Relaxed structures from a DFT study of Al(NMe2)3 adsorbed on bare Si(100), with buckled dimers (p(2×2))

They can include metastable forms and reference structures, such as a clean host or a free molecule. Learned potentials proposed many of the starting structures, and made any amorphous part.

A slab (AlC6H34N3Si56), relaxed in r2SCAN+rVV10 with the first 32 atoms held:
100
Lattice="10.8715 0 0 0 10.8715 0 0 0 33" pbc="T T F"
H 0.814 0.797 5.007
H 6.227 0.815 5
H 1.92 1.904 5.007
H 7.338 1.927 5
H 3.515 3.532 5.007
H 8.969 3.509 5
H 4.622 4.638 5.007
H 10.08 4.62 5
H 6.25 6.233 5.007
H 0.791 6.251 5
H 7.356 7.339 5.007
H 1.903 7.362 5
H 3.533 8.945 5
H 8.951 8.968 5.007
H 4.644 10.056 5
H 10.057 10.074 5.007
Si 0 0 5.929
Si 5.436 0 5.929
Si 2.718 2.718 5.929
Si 8.154 2.718 5.929
Si 0 5.436 5.929
Si 5.436 5.436 5.929
Si 2.718 8.154 5.929
Si 8.154 8.154 5.929
Si 4.077 1.359 7.287
Si 9.513 1.359 7.287
Si 1.359 4.077 7.287
Si 6.795 4.077 7.287
Si 4.077 6.795 7.287
Si 9.513 6.795 7.287
Si 1.359 9.513 7.287
Si 6.795 9.513 7.287
Si 5.474 2.683 8.635
Si 10.825 2.759 8.631
Si 8.157 5.427 8.648
Si 2.698 5.476 8.644
Si 0.046 8.118 8.647
Si 5.396 8.179 8.646
Si 2.733 10.845 8.644
Si 8.159 0.003 8.653
Si 1.321 1.359 9.878
Si 4.092 4.083 9.878
Si 6.763 6.798 9.937
Si 9.561 9.498 9.936
Si 6.809 1.339 10.075
Si 9.507 4.109 10.082
Si 1.387 6.815 10.121
Si 4.05 9.489 10.097
Si 2.676 2.751 11.123
Si 8.159 8.15 11.237
Si 5.396 5.434 11.269
Si 0.048 10.857 11.28
Si 8.174 2.705 11.462
Si 0.009 5.457 11.491
Si 5.433 10.842 11.452
Si 2.718 8.173 11.595
Si 3.968 1.46 12.55
Si 9.656 1.367 12.736
Si 1.37 3.923 12.674
Si 6.741 4.107 12.728
Si 4.185 6.726 12.842
Si 9.549 6.967 12.774
Si 6.803 9.378 12.751
Si 1.284 9.628 12.884
Si 7.492 6.174 13.515
Si 8.857 10.199 13.501
Si 3.243 4.758 13.833
Si 2.139 0.781 13.882
Si 4.97 3.1 13.874
Si 0.372 2.369 14.148
Si 5.898 7.715 14.19
Si 10.436 8.639 14.22
H 4.799 0.13 14.95
N 2.908 0.869 15.602
H 3.697 9.766 15.579
H 0.847 4.429 15.731
N 2.96 4.601 15.702
C 4.051 10.792 15.717
H 1.461 6.094 15.913
Al 3.772 2.707 15.95
H 4.986 5.164 16.081
C 1.627 5.045 16.179
H 3.821 6.49 16.158
C 3.978 5.436 16.402
H 1.564 10.37 16.52
H 1.089 1.203 16.641
H 4.511 0.013 16.704
C 1.936 0.516 16.674
H 6.305 2.292 17.185
H 1.579 4.951 17.267
H 3.899 5.29 17.48
H 2.435 0.576 17.643
N 4.285 2.604 17.669
C 5.674 2.484 18.057
H 2.386 2.979 18.494
H 6.049 3.402 18.54
H 5.829 1.659 18.769
C 3.432 2.879 18.8
H 3.713 3.811 19.32
H 3.474 2.077 19.553

A slab (AlC6H34N3Si56), relaxed in r2SCAN+rVV10 with the first 32 atoms held:
100
Lattice="10.8715 0 0 0 10.8715 0 0 0 33" pbc="T T F"
H 0.814 0.797 5.007
H 6.227 0.815 5
H 1.92 1.904 5.007
H 7.338 1.927 5
H 3.515 3.532 5.007
H 8.969 3.509 5
H 4.622 4.638 5.007
H 10.08 4.62 5
H 6.25 6.233 5.007
H 0.791 6.251 5
H 7.356 7.339 5.007
H 1.903 7.362 5
H 3.533 8.945 5
H 8.951 8.968 5.007
H 4.644 10.056 5
H 10.057 10.074 5.007
Si 0 0 5.929
Si 5.436 0 5.929
Si 2.718 2.718 5.929
Si 8.154 2.718 5.929
Si 0 5.436 5.929
Si 5.436 5.436 5.929
Si 2.718 8.154 5.929
Si 8.154 8.154 5.929
Si 4.077 1.359 7.287
Si 9.513 1.359 7.287
Si 1.359 4.077 7.287
Si 6.795 4.077 7.287
Si 4.077 6.795 7.287
Si 9.513 6.795 7.287
Si 1.359 9.513 7.287
Si 6.795 9.513 7.287
Si 2.727 0.002 8.645
Si 5.471 2.675 8.638
Si 10.842 2.759 8.646
Si 8.195 5.416 8.645
Si 2.681 5.459 8.642
Si 0.023 8.114 8.648
Si 5.402 8.187 8.63
Si 8.149 0.002 8.653
Si 1.353 1.398 9.933
Si 4.076 4.063 9.878
Si 6.812 6.822 9.88
Si 9.519 9.48 9.945
Si 6.815 1.342 10.087
Si 9.542 4.101 10.116
Si 1.327 6.769 10.107
Si 4.051 9.517 10.062
Si 5.422 5.463 11.127
Si 0.003 0.01 11.246
Si 2.692 2.791 11.262
Si 8.146 8.131 11.287
Si 2.684 8.159 11.448
Si 8.183 2.713 11.475
Si 5.452 10.825 11.46
Si 0.005 5.433 11.609
Si 6.713 4.183 12.61
Si 4.172 6.753 12.587
Si 4.004 1.382 12.662
Si 9.658 1.359 12.775
Si 9.416 6.899 12.845
Si 6.761 9.355 12.801
Si 1.192 9.475 12.77
Si 1.472 3.998 12.894
Si 1.95 0.67 13.489
Si 8.825 10.169 13.505
Si 4.846 3.293 13.705
Si 7.411 6.067 13.851
Si 3.354 5.09 14.006
Si 5.674 7.689 14.116
Si 0.451 2.283 14.218
Si 10.391 8.597 14.207
H 7.148 2.176 15.015
H 8.397 3.667 15.002
H 5.904 1.027 15.501
N 5.268 3.043 15.505
N 7.421 5.453 15.619
C 6.32 2.02 15.703
C 8.45 4.402 15.802
H 9.445 4.856 15.762
Al 5.37 5.086 15.818
H 3.744 1.624 15.925
H 3.264 3.316 16.183
C 4.082 2.601 16.286
H 8.733 6.967 16.332
H 7.001 7.332 16.527
C 7.754 6.546 16.579
H 6.689 2.038 16.731
H 8.337 3.903 16.767
H 3.442 6.777 17.105
H 4.35 2.524 17.342
N 4.961 5.4 17.53
H 7.779 6.141 17.592
C 3.944 6.329 17.965
H 6.401 4.066 18.284
C 5.638 4.771 18.635
H 3.178 5.834 18.581
H 4.367 7.147 18.569
H 4.944 4.204 19.276
H 6.145 5.5 19.29
